Relaxed point defects in ScGa15N16 (I-43m)

Each is one defect in a periodic cell, named by the atoms that it adds and removes. Nearby atoms may have rearranged, and its site needn't be the most stable one. Unless it was free, the lattice is the bulk crystal's, which may come from another functional.

Sc in place of one N atom (Ga60N63Sc5, charge -2), loosely relaxed in r2SCAN:
128
Lattice="-9.0431 -9.0431 0 -9.0431 0 -9.0431 0 -9.0431 -9.0431" pbc="T T T"
Ga -13.685 -13.636 -17.955
N -12.384 -12.378 -16.988
N -16.951 -16.952 -16.914
N -10.21 -10.213 -16.909
Ga -18.044 -15.8 -15.832
Sc -14.581 -14.972 -15.837
Ga -9.056 -11.316 -15.814
Ga -6.794 -9.039 -15.827
N -12.448 -14.663 -14.757
N -14.772 -12.432 -14.827
N -14.769 -16.966 -14.656
N -16.905 -14.71 -14.692
N -10.185 -12.437 -14.698
N -12.46 -10.165 -14.718
N -7.935 -10.168 -14.697
N -10.171 -7.903 -14.718
Ga -18.037 -13.598 -13.594
Ga -9.055 -13.553 -13.585
Ga -11.3 -11.268 -13.592
Ga -6.805 -11.281 -13.578
Ga -9.06 -9.029 -13.586
Ga -11.287 -6.79 -13.582
Sc -13.6 -13.505 -13.503
Ga -6.851 -6.81 -13.482
N -10.19 -14.684 -12.472
N -16.932 -12.464 -12.461
N -7.928 -12.429 -12.463
N -14.689 -10.192 -12.491
N -10.191 -10.138 -12.461
N -12.462 -7.89 -12.465
N -10.167 -5.633 -12.464
N -12.366 -12.331 -12.38
N -5.631 -10.182 -12.448
N -7.96 -7.936 -12.408
N -12.431 -16.975 -12.346
N -14.756 -14.779 -12.343
Ga -9.062 -11.294 -11.36
Ga -6.804 -13.551 -11.297
Ga -11.302 -13.55 -11.326
Ga -18.05 -11.34 -11.332
Ga -13.566 -11.265 -11.303
Ga -4.503 -11.3 -11.276
Ga -15.796 -9.057 -11.34
Ga -11.344 -9.012 -11.334
Ga -6.762 -9.039 -11.35
Ga -9.075 -6.762 -11.32
Ga -4.519 -6.813 -11.259
Ga -11.284 -4.522 -11.276
Ga -6.804 -4.538 -11.278
N -16.867 -10.259 -10.264
N -7.892 -10.171 -10.301
N -10.213 -16.88 -10.241
N -12.436 -14.674 -10.186
N -7.964 -14.664 -10.221
N -14.679 -12.447 -10.189
N -10.215 -12.398 -10.221
N -5.657 -12.414 -10.212
N -3.37 -10.167 -10.164
N -12.46 -10.146 -10.186
N -14.734 -7.932 -10.22
N -5.662 -7.932 -10.159
N -10.248 -7.838 -10.245
N -7.933 -5.658 -10.16
N -12.453 -5.603 -10.215
N -10.135 -3.389 -10.177
Ga -6.771 -11.238 -9.157
Ga -11.301 -15.799 -9.065
Ga -13.561 -13.568 -9.059
Ga -9.093 -13.536 -9.125
Ga -15.8 -11.321 -9.058
Ga -11.358 -11.302 -9.067
Ga -13.614 -9.006 -9.077
Ga -4.506 -9.046 -9.054
Ga -11.369 -6.721 -9.084
Ga -11.288 -2.269 -9.052
Ga -6.724 -15.689 -8.984
Sc -9.079 -9.033 -9.048
Ga -6.77 -6.774 -9.047
Ga -9.054 -4.525 -9.035
N -8.161 -12.14 -8.12
N -12.422 -7.933 -8.058
N -10.151 -14.678 -7.94
N -12.443 -12.456 -7.933
N -14.694 -10.17 -7.919
N -10.301 -10.206 -7.868
N -5.659 -10.157 -7.948
N -7.853 -7.858 -7.875
N -3.38 -7.909 -7.939
N -10.177 -5.658 -7.915
N -5.646 -5.64 -7.925
N -7.924 -3.384 -7.933
Ga -7.025 -13.258 -7.21
Ga -11.278 -13.568 -6.812
Ga -4.524 -11.321 -6.846
Ga -9.131 -11.239 -6.76
Ga -6.764 -9.04 -6.786
Ga -2.268 -9.045 -6.785
Ga -9.017 -6.761 -6.773
Ga -4.511 -6.791 -6.811
Ga -11.326 -4.499 -6.826
Ga -6.806 -4.509 -6.806
Ga -4.532 -2.283 -6.805
Ga -11.285 -9.119 -6.681
Ga -12.849 -7.491 -6.252
N -10.141 -12.466 -5.65
N -7.905 -10.183 -5.668
N -5.649 -7.901 -5.662
N -3.336 -5.697 -5.724
N -7.906 -5.628 -5.652
N -5.73 -3.344 -5.716
N -12.432 -10.348 -5.607
N -10.031 -7.933 -5.635
Ga -6.778 -11.334 -4.572
Ga -8.98 -9.056 -4.502
Ga -4.524 -9.037 -4.543
Ga -11.27 -6.856 -4.505
Ga -6.799 -6.787 -4.523
Sc -4.512 -4.5 -4.512
Ga -2.21 -2.312 -4.483
Ga -4.453 -0.047 -4.498
N -10.135 -10.176 -3.389
N -7.903 -7.917 -3.384
N -5.718 -5.693 -3.355
N -3.313 -3.342 -3.305
Ga -9.042 -6.755 -2.293
Ga -4.547 -6.777 -2.23
Ga -2.244 -0.008 -2.249
Sc -9.024 -9.057 -0.033

Sc in place of one N atom (Ga60N63Sc5, charge +3, atomic moments summing to 0.7 μB), loosely relaxed in r2SCAN:
128
Lattice="-9.0431 -9.0431 0 -9.0431 0 -9.0431 0 -9.0431 -9.0431" pbc="T T T"
Ga -13.65 -13.65 -18.057
Ga -11.351 -11.351 -18.084
Sc -9.034 -9.031 -18.064
N -16.782 -16.782 -16.886
N -12.495 -12.495 -16.941
N -10.24 -10.241 -16.917
Sc -15.545 -15.544 -15.869
N -14.658 -16.95 -14.658
N -16.95 -14.658 -14.656
N -12.296 -14.741 -14.705
N -10.174 -12.439 -14.698
N -14.74 -12.293 -14.703
N -12.439 -10.173 -14.698
N -7.932 -10.167 -14.715
N -10.167 -7.932 -14.715
Sc -13.555 -13.553 -13.551
Ga -11.287 -11.287 -13.577
Ga -9.053 -9.053 -13.577
Ga -6.806 -6.806 -13.297
N -7.921 -12.426 -12.477
N -10.165 -10.165 -12.462
N -12.426 -7.922 -12.478
N -12.434 -16.957 -12.416
N -10.17 -14.674 -12.442
N -16.958 -12.433 -12.416
N -12.375 -12.375 -12.395
N -14.674 -10.17 -12.441
N -5.648 -10.191 -12.44
N -7.956 -7.956 -12.399
N -10.191 -5.648 -12.44
N -14.725 -14.725 -12.32
Ga -6.806 -13.532 -11.35
Ga -13.531 -6.806 -11.351
Ga -11.29 -13.55 -11.298
Ga -13.55 -11.29 -11.298
Ga -9.045 -11.313 -11.348
Ga -4.516 -11.312 -11.269
Ga -6.758 -9.07 -11.302
Ga -2.276 -9.064 -11.286
Ga -11.312 -9.046 -11.349
Ga -9.07 -6.757 -11.303
Ga -11.312 -4.516 -11.27
Ga -9.064 -2.276 -11.285
Ga -4.503 -6.805 -11.243
Ga -6.806 -4.503 -11.243
N -7.87 -10.224 -10.264
N -10.223 -7.869 -10.266
N -10.218 -16.908 -10.216
N -12.433 -14.673 -10.177
N -7.97 -14.648 -10.237
N -5.671 -12.465 -10.17
N -14.674 -12.433 -10.177
N -10.174 -12.419 -10.196
N -16.909 -10.217 -10.215
N -12.417 -10.175 -10.197
N -14.646 -7.971 -10.239
N -5.66 -7.925 -10.164
N -12.464 -5.67 -10.17
N -7.925 -5.66 -10.164
N -3.405 -10.179 -10.15
N -10.179 -3.405 -10.15
Ga -11.337 -15.809 -9.062
Ga -9.075 -13.535 -9.078
Ga -15.809 -11.336 -9.063
Ga -11.323 -11.324 -9.063
Ga -6.767 -11.27 -9.104
Ga -13.534 -9.076 -9.079
Ga -11.269 -6.766 -9.105
Sc -9.046 -9.044 -9.049
Ga -4.528 -9.041 -9.041
Ga -6.769 -6.768 -9.031
Ga -9.042 -4.528 -9.041
Ga -4.523 -4.522 -9.042
N -8.041 -12.288 -7.996
N -12.286 -8.042 -7.998
N -10.179 -14.665 -7.946
N -12.439 -12.439 -7.926
N -14.665 -10.179 -7.947
N -10.242 -10.244 -7.877
N -5.668 -10.164 -7.927
N -7.859 -7.859 -7.857
N -3.389 -7.918 -7.932
N -10.164 -5.668 -7.927
N -5.642 -5.642 -7.917
N -7.918 -3.389 -7.932
Ga -11.314 -13.55 -6.801
Ga -6.951 -13.087 -6.759
Ga -13.55 -11.314 -6.801
Ga -4.51 -11.254 -6.816
Ga -2.297 -9.059 -6.791
Ga -6.772 -9.03 -6.766
Ga -13.085 -6.956 -6.76
Ga -9.03 -6.772 -6.766
Ga -4.52 -6.798 -6.807
Ga -0.149 -6.726 -6.762
Ga -11.254 -4.511 -6.817
Ga -6.798 -4.52 -6.807
Ga -9.059 -2.296 -6.791
Ga -6.726 -0.149 -6.763
Ga -9.122 -11.255 -6.738
Ga -11.254 -9.124 -6.738
N -3.328 -5.711 -5.725
N -5.711 -3.327 -5.726
N -10.187 -12.442 -5.634
N -12.442 -10.187 -5.634
N -7.936 -10.158 -5.646
N -10.159 -7.936 -5.646
N -5.644 -7.91 -5.649
N -7.91 -5.644 -5.649
Ga -6.831 -11.231 -4.467
Ga -9.05 -9.05 -4.499
Ga -4.523 -9.041 -4.542
Ga -11.232 -6.831 -4.467
Ga -6.802 -6.803 -4.528
Ga -2.256 -6.794 -4.539
Ga -9.041 -4.523 -4.542
Sc -4.528 -4.527 -4.531
Ga -0.048 -4.476 -4.458
Ga -6.795 -2.255 -4.539
Ga -2.256 -2.256 -4.482
Ga -4.476 -0.049 -4.458
N -10.172 -10.171 -3.371
N -7.924 -7.924 -3.388
N -5.717 -5.718 -3.338
N -3.346 -3.346 -3.324
Ga -6.783 -9.076 -2.307
Ga -9.075 -6.784 -2.307
Ga -6.713 -6.716 -0.356

Sc in place of one N atom (Ga60N63Sc5, charge +1, atomic moments summing to 0.7 μB), loosely relaxed in r2SCAN:
128
Lattice="-9.0431 -9.0431 0 -9.0431 0 -9.0431 0 -9.0431 -9.0431" pbc="T T T"
Ga -11.294 -11.293 -18.075
Sc -17.957 -17.95 -17.928
N -14.705 -14.704 -16.956
N -12.441 -12.442 -16.959
N -10.202 -10.2 -16.904
Sc -16.002 -15.982 -15.939
N -14.676 -16.937 -14.671
N -16.929 -14.661 -14.657
N -12.339 -14.737 -14.74
N -10.187 -12.454 -14.688
N -14.732 -12.335 -14.737
N -12.453 -10.191 -14.686
N -7.942 -10.257 -14.648
N -10.276 -7.946 -14.632
Sc -13.561 -13.562 -13.556
Ga -11.285 -11.288 -13.562
Ga -9.052 -9.047 -13.591
Ga -6.788 -11.319 -13.543
Ga -11.325 -6.785 -13.538
Ga -6.789 -6.785 -13.36
N -10.188 -14.686 -12.453
N -14.682 -10.193 -12.453
N -12.435 -16.962 -12.433
N -16.962 -12.432 -12.429
N -12.372 -12.378 -12.387
N -7.922 -12.447 -12.449
N -10.159 -10.165 -12.445
N -5.64 -10.182 -12.435
N -12.445 -7.925 -12.447
N -7.945 -7.943 -12.408
N -10.184 -5.636 -12.433
N -14.729 -14.732 -12.325
Ga -11.289 -18.074 -11.284
Ga -9.08 -15.819 -11.344
Ga -11.288 -13.554 -11.293
Ga -6.794 -13.535 -11.323
Ga -18.074 -11.285 -11.281
Ga -13.55 -11.292 -11.294
Ga -9.046 -11.32 -11.332
Ga -4.497 -11.275 -11.273
Ga -15.814 -9.084 -11.346
Ga -6.769 -9.07 -11.306
Ga -11.315 -9.049 -11.335
Ga -13.528 -6.793 -11.329
Ga -9.071 -6.766 -11.307
Ga -4.512 -6.813 -11.27
Ga -11.276 -4.494 -11.273
Ga -6.812 -4.512 -11.27
N -7.961 -14.635 -10.251
N -14.613 -7.972 -10.268
N -10.196 -16.902 -10.189
N -12.455 -14.68 -10.198
N -14.678 -12.457 -10.199
N -10.166 -12.426 -10.179
N -5.641 -12.441 -10.177
N -16.901 -10.193 -10.187
N -12.415 -10.174 -10.181
N -7.865 -10.237 -10.238
N -10.237 -7.864 -10.24
N -5.662 -7.928 -10.166
N -7.928 -5.661 -10.166
N -12.44 -5.639 -10.177
N -3.381 -10.154 -10.15
N -10.154 -3.378 -10.149
Ga -11.357 -15.805 -9.08
Ga -15.804 -11.356 -9.084
Ga -6.769 -11.306 -9.069
Ga -13.551 -9.075 -9.059
Ga -11.304 -6.767 -9.07
Ga -13.565 -13.566 -9.048
Ga -9.072 -13.564 -9.05
Ga -11.324 -11.331 -9.048
Sc -9.048 -9.046 -9.036
Ga -4.528 -9.041 -9.041
Ga -6.766 -6.766 -9.035
Ga -9.041 -4.526 -9.042
N -10.315 -14.587 -7.966
N -14.579 -10.313 -7.975
N -12.445 -12.447 -7.924
N -7.949 -12.406 -7.941
N -10.241 -10.243 -7.859
N -5.663 -10.167 -7.926
N -12.403 -7.949 -7.944
N -7.853 -7.854 -7.855
N -3.398 -7.92 -7.924
N -10.165 -5.662 -7.926
N -5.641 -5.641 -7.913
N -7.919 -3.396 -7.926
Ga -0.363 -6.861 -6.931
Ga -6.826 -0.35 -6.932
Ga -6.803 -13.374 -6.785
Ga -9.074 -11.308 -6.759
Ga -4.516 -11.271 -6.811
Ga -11.307 -9.074 -6.76
Ga -2.308 -9.072 -6.769
Ga -6.766 -9.034 -6.764
Ga -13.381 -6.806 -6.792
Ga -9.032 -6.767 -6.765
Ga -4.518 -6.794 -6.796
Ga -11.272 -4.517 -6.811
Ga -6.794 -4.518 -6.798
Ga -2.298 -4.481 -6.775
Ga -9.071 -2.305 -6.774
Ga -4.478 -2.299 -6.778
N -7.928 -10.166 -5.658
N -10.164 -7.928 -5.659
N -3.349 -5.701 -5.697
N -5.704 -3.344 -5.701
N -10.184 -12.435 -5.627
N -12.436 -10.182 -5.628
N -5.642 -7.911 -5.64
N -7.909 -5.643 -5.641
Ga -11.276 -11.275 -4.485
Ga -6.812 -11.274 -4.513
Ga -9.043 -9.044 -4.52
Ga -4.524 -9.049 -4.526
Ga -11.274 -6.813 -4.515
Ga -6.799 -6.801 -4.515
Ga -9.047 -4.526 -4.527
Sc -4.52 -4.514 -4.495
Ga -0.021 -4.508 -4.502
Ga -4.511 -0.02 -4.505
N -10.153 -10.152 -3.37
N -7.923 -7.926 -3.389
N -5.714 -5.714 -3.326
N -3.322 -3.32 -3.315
Ga -6.797 -6.829 -0.342
Ga -4.511 -4.509 -0.018

Sc in place of one N atom (Ga60N63Sc5, charge +5, atomic moments summing to 0.6 μB), loosely relaxed in r2SCAN:
128
Lattice="-9.0431 -9.0431 0 -9.0431 0 -9.0431 0 -9.0431 -9.0431" pbc="T T T"
Ga -11.438 -11.479 -17.958
N -14.67 -14.634 -16.9
N -12.498 -12.493 -16.857
N -10.198 -10.239 -16.876
Ga -9.054 -11.345 -15.785
Ga -11.301 -9.036 -15.806
Ga -6.631 -9.198 -15.38
N -16.939 -14.704 -14.707
N -12.391 -14.742 -14.746
N -14.75 -12.366 -14.744
N -10.179 -12.437 -14.667
N -12.42 -10.165 -14.685
N -10.152 -7.921 -14.684
N -14.671 -16.899 -14.637
N -7.971 -10.195 -14.61
Ga -9.044 -13.553 -13.556
Sc -13.559 -13.543 -13.54
Ga -11.285 -11.276 -13.542
Ga -6.782 -11.323 -13.489
Ga -9.075 -9.02 -13.491
Ga -4.5 -9.036 -13.53
Ga -11.302 -6.78 -13.547
Ga -6.819 -6.767 -13.502
N -12.497 -16.854 -12.495
N -16.906 -12.496 -12.498
N -14.663 -10.191 -12.47
N -14.753 -14.744 -12.367
N -10.179 -14.664 -12.44
N -12.369 -12.356 -12.36
N -7.932 -12.422 -12.425
N -5.619 -10.16 -12.417
N -10.184 -10.15 -12.403
N -12.46 -7.907 -12.421
N -7.919 -7.913 -12.407
N -10.175 -5.632 -12.429
Ga -11.437 -17.956 -11.481
Ga -18.058 -11.469 -11.473
Ga -9.056 -15.783 -11.347
Ga -11.285 -13.539 -11.278
Ga -6.784 -13.487 -11.323
Ga -13.546 -11.285 -11.288
Ga -9.05 -11.288 -11.292
Ga -4.474 -11.265 -11.267
Ga -11.32 -9.022 -11.301
Ga -6.76 -9.034 -11.286
Ga -9.054 -6.762 -11.294
Ga -4.551 -6.755 -11.252
Ga -6.793 -4.567 -11.284
Ga -11.288 -4.51 -11.287
N -10.195 -16.877 -10.239
N -12.42 -14.684 -10.168
N -7.975 -14.607 -10.197
N -14.663 -12.468 -10.194
N -10.184 -12.399 -10.153
N -5.619 -12.415 -10.163
N -16.904 -10.234 -10.237
N -7.846 -10.22 -10.223
N -10.242 -7.843 -10.218
N -12.455 -5.636 -10.157
N -12.461 -10.146 -10.149
N -3.266 -10.132 -10.132
N -14.848 -7.929 -10.074
N -5.634 -7.916 -10.147
N -7.924 -5.648 -10.149
N -10.152 -3.333 -10.138
Ga -6.64 -15.379 -9.191
Ga -6.778 -2.488 -9.061
Ga -11.3 -15.805 -9.04
Ga -9.076 -13.487 -9.022
Ga -4.501 -13.528 -9.039
Ga -11.321 -11.298 -9.026
Ga -6.759 -11.285 -9.036
Ga -13.474 -9.018 -9.021
Sc -9.037 -9.029 -9.025
Ga -4.5 -9.015 -9.017
Ga -11.304 -6.754 -9.038
Ga -6.756 -6.763 -9.016
Ga -9.05 -4.551 -9.023
Ga -4.498 -4.546 -9.033
Sc -16.291 -8.886 -8.89
N -10.154 -14.68 -7.924
N -12.462 -12.419 -7.911
N -7.919 -12.404 -7.915
N -14.85 -10.073 -7.935
N -5.634 -10.146 -7.918
N -12.437 -7.901 -7.903
N -3.352 -7.911 -7.913
N -10.175 -5.648 -7.905
N -5.629 -5.634 -7.898
N -7.936 -3.416 -7.892
N -10.246 -10.218 -7.844
N -7.846 -7.837 -7.84
Ga -11.305 -13.544 -6.783
Ga -6.817 -13.497 -6.768
Ga -9.054 -11.293 -6.764
Ga -4.551 -11.25 -6.756
Ga -11.305 -9.035 -6.756
Ga -6.755 -9.014 -6.765
Ga -13.536 -6.779 -6.783
Ga -9.023 -6.757 -6.76
Ga -4.498 -6.794 -6.797
Ga -6.786 -4.538 -6.776
Ga -4.498 -2.276 -6.761
Ga -0.093 -6.688 -6.692
Ga -11.272 -4.549 -6.746
N -7.924 -10.147 -5.651
N -10.174 -7.903 -5.651
N -3.325 -5.696 -5.699
N -5.719 -3.302 -5.705
N -10.175 -12.427 -5.634
N -12.456 -10.154 -5.639
N -5.629 -7.894 -5.636
N -7.91 -5.625 -5.628
Ga -6.792 -11.282 -4.569
Ga -9.051 -9.021 -4.554
Ga -11.271 -6.743 -4.553
Ga -11.29 -11.285 -4.513
Ga -4.497 -9.03 -4.548
Ga -6.789 -6.773 -4.541
Sc -4.521 -4.515 -4.509
Ga -0.02 -4.543 -4.545
N -7.939 -7.89 -3.418
N -10.153 -10.136 -3.337
N -5.723 -5.706 -3.301
N -3.322 -3.318 -3.321
Ga -6.778 -9.057 -2.492
Ga -4.5 -6.761 -2.274
Sc -0.843 -0.692 -0.692

Sc in place of one N atom (Ga60N63Sc5, charge -1, atomic moments summing to 0.7 μB), loosely relaxed in r2SCAN:
128
Lattice="-9.0431 -9.0431 0 -9.0431 0 -9.0431 0 -9.0431 -9.0431" pbc="T T T"
N -12.451 -12.437 -16.999
N -16.836 -16.843 -16.924
N -10.216 -10.219 -16.922
Sc -14.55 -15.037 -15.894
N -12.48 -14.662 -14.763
N -14.782 -12.416 -14.813
N -16.905 -14.675 -14.699
N -10.196 -12.44 -14.71
N -12.459 -10.174 -14.729
N -7.934 -10.156 -14.719
N -10.154 -7.901 -14.742
N -14.757 -16.963 -14.641
Ga -18.052 -13.582 -13.577
Ga -11.299 -11.271 -13.594
Ga -6.809 -11.277 -13.592
Ga -9.054 -9.026 -13.595
Sc -13.604 -13.5 -13.497
Ga -6.84 -6.799 -13.484
N -10.19 -14.685 -12.465
N -7.936 -12.423 -12.479
N -14.686 -10.191 -12.485
N -10.186 -10.137 -12.472
N -12.446 -7.901 -12.488
N -10.17 -5.637 -12.467
N -16.938 -12.456 -12.445
N -12.363 -12.332 -12.379
N -5.644 -10.19 -12.441
N -7.959 -7.927 -12.418
N -12.427 -16.985 -12.323
N -14.755 -14.773 -12.339
Ga -9.063 -11.292 -11.365
Ga -11.302 -13.549 -11.319
Ga -6.813 -13.539 -11.327
Ga -18.06 -11.333 -11.313
Ga -13.562 -11.266 -11.298
Ga -4.509 -11.297 -11.274
Ga -15.8 -9.062 -11.345
Ga -11.336 -9.016 -11.342
Ga -6.771 -9.039 -11.344
Ga -9.074 -6.761 -11.321
Ga -4.521 -6.814 -11.251
Ga -11.279 -4.521 -11.283
Ga -6.806 -4.535 -11.27
N -7.895 -10.182 -10.292
N -10.195 -16.891 -10.218
N -12.435 -14.674 -10.183
N -7.956 -14.651 -10.225
N -14.68 -12.442 -10.186
N -10.206 -12.398 -10.218
N -5.676 -12.416 -10.21
N -16.881 -10.238 -10.244
N -3.382 -10.176 -10.151
N -12.45 -10.145 -10.188
N -14.707 -7.939 -10.248
N -5.67 -7.932 -10.158
N -10.252 -7.839 -10.249
N -7.937 -5.658 -10.159
N -12.449 -5.62 -10.231
N -10.148 -3.394 -10.167
Ga -11.305 -15.799 -9.061
Ga -13.562 -13.567 -9.056
Ga -9.087 -13.528 -9.116
Ga -15.802 -11.321 -9.055
Ga -11.353 -11.303 -9.067
Ga -6.79 -11.25 -9.133
Ga -13.599 -9.013 -9.08
Ga -4.519 -9.045 -9.051
Ga -11.364 -6.733 -9.082
Ga -4.651 -13.652 -9.029
Sc -18.03 -9.019 -9.034
Sc -9.078 -9.027 -9.05
Ga -6.774 -6.772 -9.045
Ga -9.057 -4.53 -9.032
Ga -11.313 -2.289 -9.045
N -8.142 -12.181 -8.072
N -12.451 -7.909 -8.045
N -10.147 -14.675 -7.943
N -12.441 -12.453 -7.935
N -14.689 -10.165 -7.925
N -10.298 -10.203 -7.87
N -5.67 -10.161 -7.945
N -7.856 -7.857 -7.874
N -3.386 -7.91 -7.942
N -10.185 -5.663 -7.914
N -5.648 -5.639 -7.925
N -7.925 -3.387 -7.936
Ga -7.043 -13.257 -7.052
Ga -8.996 -15.781 -6.796
Ga -11.279 -13.564 -6.814
Ga -4.537 -11.314 -6.846
Ga -9.138 -11.236 -6.753
Ga -15.809 -9.033 -6.78
Ga -6.772 -9.038 -6.782
Ga -2.272 -9.045 -6.796
Ga -9.019 -6.763 -6.771
Ga -4.515 -6.791 -6.814
Ga -11.334 -4.515 -6.825
Ga -6.807 -4.511 -6.809
Ga -9.057 -2.278 -6.78
Ga -4.53 -2.281 -6.807
Ga -11.278 -9.125 -6.674
Ga -12.833 -7.507 -6.213
N -7.912 -10.179 -5.661
N -5.65 -7.903 -5.663
N -3.333 -5.699 -5.731
N -7.909 -5.628 -5.655
N -5.732 -3.34 -5.723
N -10.15 -12.462 -5.643
N -12.435 -10.346 -5.602
N -10.031 -7.933 -5.63
Ga -6.794 -11.317 -4.551
Ga -4.524 -9.043 -4.553
Ga -2.236 -6.791 -4.557
Ga -9.061 -4.513 -4.55
Ga -8.986 -9.056 -4.492
Ga -11.264 -6.872 -4.482
Ga -6.802 -6.787 -4.53
Sc -4.512 -4.499 -4.526
Ga -2.217 -2.309 -4.473
Ga -4.452 -0.062 -4.471
N -10.141 -10.177 -3.377
N -7.903 -7.914 -3.38
N -5.716 -5.691 -3.362
N -3.323 -3.345 -3.3
Ga -9.044 -6.759 -2.291
Ga -4.525 -6.789 -2.274
Ga -2.24 -0.019 -2.223
Ga -6.672 -6.637 -0.074

Ga in place of one N atom (Ga61N63Sc4, charge +2), loosely relaxed in r2SCAN:
128
Lattice="-9.0431 -9.0431 0 -9.0431 0 -9.0431 0 -9.0431 -9.0431" pbc="T T T"
Sc -17.973 -17.95 -17.906
N -14.799 -14.782 -16.929
N -12.455 -12.447 -16.943
N -10.197 -10.188 -16.905
Ga -16.167 -16.31 -16.356
N -12.38 -14.759 -14.757
N -14.771 -16.923 -14.733
N -10.183 -12.455 -14.7
N -14.757 -12.372 -14.75
N -12.444 -10.187 -14.697
N -7.924 -10.205 -14.7
N -10.203 -7.916 -14.673
N -16.985 -14.616 -14.607
Sc -13.567 -13.562 -13.552
Ga -11.283 -11.292 -13.572
Ga -13.563 -9.055 -13.576
Ga -9.039 -9.034 -13.582
Ga -11.297 -6.778 -13.551
Ga -6.791 -11.314 -13.55
Ga -4.528 -9.051 -13.537
Ga -6.846 -6.765 -13.474
N -10.185 -14.699 -12.451
N -7.929 -12.441 -12.459
N -14.679 -10.193 -12.451
N -10.147 -10.168 -12.463
N -12.411 -7.937 -12.471
N -12.451 -16.953 -12.436
N -14.758 -14.75 -12.366
N -16.962 -12.394 -12.389
N -12.361 -12.38 -12.39
N -5.663 -10.17 -12.436
N -7.946 -7.928 -12.42
N -10.195 -5.626 -12.414
Ga -13.475 -6.805 -11.368
Ga -11.287 -13.563 -11.295
Ga -6.804 -13.513 -11.337
Ga -13.544 -11.3 -11.3
Ga -9.046 -11.312 -11.329
Ga -4.515 -11.263 -11.269
Ga -15.818 -9.088 -11.348
Ga -11.292 -9.057 -11.338
Ga -6.785 -9.044 -11.303
Ga -2.263 -9.028 -11.276
Ga -9.065 -6.761 -11.305
Ga -4.539 -6.801 -11.277
Ga -11.285 -4.485 -11.261
Ga -6.811 -4.525 -11.279
Ga -9.043 -2.221 -11.253
N -14.59 -7.985 -10.271
N -10.187 -16.913 -10.164
N -12.446 -14.692 -10.194
N -7.953 -14.673 -10.207
N -14.673 -12.462 -10.203
N -10.155 -12.436 -10.185
N -5.663 -12.443 -10.162
N -12.398 -10.184 -10.195
N -7.867 -10.236 -10.234
N -10.239 -7.861 -10.236
N -5.668 -7.921 -10.159
N -7.929 -5.657 -10.16
N -12.456 -5.646 -10.161
N -16.905 -10.164 -10.149
N -3.397 -10.149 -10.14
N -10.165 -3.373 -10.133
Ga -13.559 -13.573 -9.051
Ga -15.797 -11.365 -9.08
Ga -11.309 -11.335 -9.052
Ga -13.514 -9.09 -9.064
Ga -11.305 -6.774 -9.053
Ga -9.069 -13.549 -9.034
Ga -6.786 -11.3 -9.039
Ga -2.265 -11.288 -9.026
Sc -9.047 -9.041 -9.03
Ga -4.538 -9.029 -9.028
Ga -6.768 -6.76 -9.028
Ga -2.3 -6.756 -9.047
Ga -9.043 -4.528 -9.038
N -14.541 -10.334 -7.989
N -10.256 -14.613 -7.933
N -12.42 -12.466 -7.932
N -7.947 -12.421 -7.924
N -10.244 -10.242 -7.854
N -5.669 -10.161 -7.916
N -12.422 -7.946 -7.937
N -3.397 -7.911 -7.914
N -10.165 -5.665 -7.921
N -5.637 -5.638 -7.909
N -7.912 -3.397 -7.926
N -7.853 -7.851 -7.848
Ga -6.861 -13.475 -6.753
Ga -13.485 -11.374 -6.777
Ga -9.071 -11.307 -6.751
Ga -4.542 -11.277 -6.797
Ga -11.311 -9.066 -6.758
Ga -6.77 -9.028 -6.755
Ga -2.297 -9.042 -6.766
Ga -13.467 -6.83 -6.794
Ga -9.03 -6.768 -6.76
Ga -4.519 -6.788 -6.788
Ga -11.283 -4.539 -6.805
Ga -6.79 -4.521 -6.797
Ga -2.282 -4.486 -6.767
Ga -9.061 -2.309 -6.788
Ga -6.6 -0.381 -6.793
Ga -0.209 -6.63 -6.711
N -7.929 -10.163 -5.651
N -10.166 -7.928 -5.657
N -3.341 -5.698 -5.69
N -5.7 -3.339 -5.698
N -10.197 -12.416 -5.612
N -12.455 -10.167 -5.626
N -5.639 -7.907 -5.631
N -7.903 -5.643 -5.635
Ga -11.29 -11.259 -4.471
Ga -6.813 -11.281 -4.517
Ga -9.048 -9.046 -4.518
Ga -11.286 -6.813 -4.528
Ga -6.8 -6.805 -4.511
Ga -9.054 -4.535 -4.535
Sc -4.52 -4.517 -4.49
Ga -0.038 -4.45 -4.442
N -10.162 -10.141 -3.356
N -7.92 -7.929 -3.383
N -5.714 -5.72 -3.303
N -3.339 -3.314 -3.304
Ga -9.079 -6.796 -2.301
Ga -6.524 -6.607 -0.468
Ga -4.497 -4.48 -0.021
